Relaxed structures: Fm-3m Pd(110) on F-43m BP(110)

4 cells of Pd(110) on 3 of BP(110), with [1-10] along [1-1-2]; the film is strained by +0.6% and +0.6% in the plane and −0.4% along its normal. The learned potential PET-MAD placed the film on the substrate, for up to three pairs of terminations. DFT then relaxed up to 6 Å on each side of the interface, with the rest of the substrate held and the rest of the film rigid, and the same atoms of each slab alone.

The strained slab of Fm-3m Pd(110) alone (Pd36), relaxed in r2SCAN+rVV10:
36
Lattice="3.201 4.527 0 -6.4021 4.527 0 0 0 24" pbc="T T F"
Pd 0.774 1.623 6.641
Pd -2.427 3.886 6.641
Pd 2.375 3.886 6.641
Pd -0.826 6.15 6.641
Pd -1.628 1.623 7.873
Pd -4.829 3.886 7.873
Pd -0.027 3.886 7.873
Pd -3.228 6.149 7.873
Pd 0.772 1.622 9.287
Pd -2.429 3.886 9.287
Pd 2.373 3.886 9.287
Pd -0.829 6.149 9.287
Pd -1.63 1.622 10.644
Pd -4.831 3.885 10.644
Pd -0.029 3.885 10.644
Pd -3.23 6.149 10.644
Pd 0.771 1.622 12.008
Pd -2.43 3.885 12.008
Pd 2.371 3.885 12.008
Pd -0.83 6.149 12.008
Pd -1.628 1.622 13.344
Pd -4.829 3.885 13.344
Pd -0.028 3.885 13.344
Pd -3.229 6.149 13.344
Pd 0.776 1.625 14.706
Pd -2.425 3.889 14.706
Pd 2.376 3.889 14.706
Pd -0.825 6.152 14.706
Pd -1.624 1.623 16.113
Pd -4.825 3.886 16.113
Pd -0.024 3.886 16.113
Pd -3.225 6.149 16.113
Pd 0.777 1.62 17.366
Pd -2.424 3.883 17.366
Pd 2.378 3.883 17.366
Pd -0.823 6.147 17.366
